Relaxed surfaces of Ag5Pd3 (R-3m)

Miller indices refer to the conventional cell with roughly a = 5.7 Å, c = 13.9 Å. A slab's termination, or an adsorbate's site, needn't be the most stable one. Unless it was free, the lattice is the bulk crystal's, which may come from another functional.

A (10-11) slab (15 Ag and 9 Pd atoms), relaxed in r2SCAN with the first 8 atoms held:
24
Lattice="5.6884 0 0 -2.8498 4.9231 0 0 0 26.0019" pbc="T T F"
Ag -0.006 1.643 11.841
Ag 2.839 1.643 11.841
Pd -1.43 4.105 11.841
Ag 1.414 4.105 11.841
Pd 2.839 0.003 14.161
Ag 5.683 0.003 14.161
Ag 1.414 2.465 14.161
Pd 4.258 2.465 14.161
Ag 2.829 0.011 7.144
Ag 4.246 2.469 7.144
Ag 5.684 0.002 7.2
Pd 1.414 2.464 7.304
Pd 1.412 0.819 9.531
Ag 4.251 0.829 9.494
Ag -0.028 3.296 9.519
Pd 2.838 3.291 9.531
Ag 1.426 0.815 16.5
Pd 4.256 0.826 16.461
Ag -0.018 3.29 16.473
Ag 2.848 3.28 16.5
Pd -0.019 1.639 18.721
Pd 1.411 4.118 18.721
Ag 2.844 1.64 18.845
Ag -1.432 4.106 18.9

A (0001) slab (15 Ag and 9 Pd atoms), relaxed in r2SCAN with the first 8 atoms held:
24
Lattice="5.6828 0 0 -2.8414 4.9215 0 0 0 26.0171" pbc="T T F"
Pd 1.421 0.82 11.847
Pd 4.262 0.82 11.847
Ag 0 3.281 11.847
Pd 2.841 3.281 11.847
Ag 0 0 14.17
Ag 2.841 0 14.17
Ag -1.421 2.461 14.17
Ag 1.421 2.461 14.17
Ag 0 0 7.116
Pd 2.841 0.002 7.255
Pd 1.423 2.46 7.255
Pd 4.26 2.46 7.255
Ag 0 1.632 9.512
Ag 2.841 1.64 9.537
Ag -1.428 4.105 9.512
Ag 1.428 4.105 9.512
Pd 0 1.637 16.492
Ag 2.841 1.64 16.499
Pd -1.424 4.103 16.492
Pd 1.424 4.103 16.492
Ag 1.416 0.818 18.825
Ag 4.267 0.818 18.825
Ag 0 3.281 18.77
Ag 2.841 3.286 18.825

A (01-12) slab (15 Ag and 9 Pd atoms), relaxed in r2SCAN with the first 8 atoms held:
24
Lattice="5.6884 0 0 0 5.6828 0 0 0 24.4508" pbc="T T F"
Ag 1.425 1.421 11.22
Pd 4.269 1.421 11.22
Ag 1.425 4.262 11.22
Pd 4.269 4.262 11.22
Ag 0.006 0 13.231
Pd 2.85 0 13.231
Ag 0.006 2.841 13.231
Ag 2.85 2.841 13.231
Ag 4.287 1.428 7.147
Ag 4.287 4.254 7.147
Pd 1.425 1.431 7.3
Pd 1.425 4.252 7.3
Ag 2.868 0 9.192
Ag 5.675 0 9.206
Ag 2.873 2.841 9.206
Pd 5.682 2.841 9.219
Pd 1.429 1.415 15.239
Pd 1.429 4.268 15.239
Ag 4.255 1.412 15.255
Ag 4.255 4.271 15.255
Pd 5.679 2.841 17.142
Ag 0.015 0 17.251
Ag 2.829 0 17.269
Ag 2.806 2.841 17.254

A (21-31) slab (30 Ag and 18 Pd atoms), relaxed in r2SCAN with the first 16 atoms held:
48
Lattice="5.6884 0 0 2.8609 12.3912 0 0 0 24.5409" pbc="T T F"
Ag 1.425 2.282 10.888
Pd 4.269 2.282 10.888
Ag 2.855 8.478 10.888
Pd 5.7 8.478 10.888
Ag 2.85 4.565 11.81
Ag 5.694 4.565 11.81
Pd 4.28 10.76 11.81
Ag 7.124 10.76 11.81
Ag 2.844 0.652 12.731
Pd 5.688 0.652 12.731
Ag 4.275 6.847 12.731
Pd 7.119 6.847 12.731
Ag 1.425 2.934 13.653
Pd 4.269 2.934 13.653
Ag 2.855 9.13 13.653
Ag 5.7 9.13 13.653
Ag 4.254 5.493 7.223
Ag 5.696 11.747 7.251
Pd 1.432 5.559 7.387
Pd 2.862 11.783 7.375
Ag 1.431 1.693 8.011
Ag 2.86 7.844 8.034
Ag 5.688 7.826 8.103
Pd 4.256 1.628 8.199
Ag 5.682 3.876 9.01
Pd 4.276 10.077 9.049
Ag 7.116 10.064 8.982
Pd 2.846 3.887 9.052
Ag 4.266 6.195 9.94
Ag 0.004 0.004 10.001
Pd 7.115 6.206 9.999
Ag 5.693 12.383 9.957
Pd 4.277 11.421 14.529
Pd 2.849 5.23 14.562
Ag 5.709 5.235 14.571
Ag 7.134 11.437 14.591
Ag 5.686 1.335 15.543
Pd 7.12 7.503 15.5
Ag 2.856 1.348 15.585
Ag 4.281 7.523 15.562
Pd 4.28 3.646 16.338
Pd 5.697 9.785 16.336
Ag 1.435 3.585 16.492
Ag 2.847 9.729 16.47
Pd 4.279 11.983 17.157
Ag 2.852 5.87 17.273
Ag 5.703 5.882 17.325
Ag 7.111 12 17.337
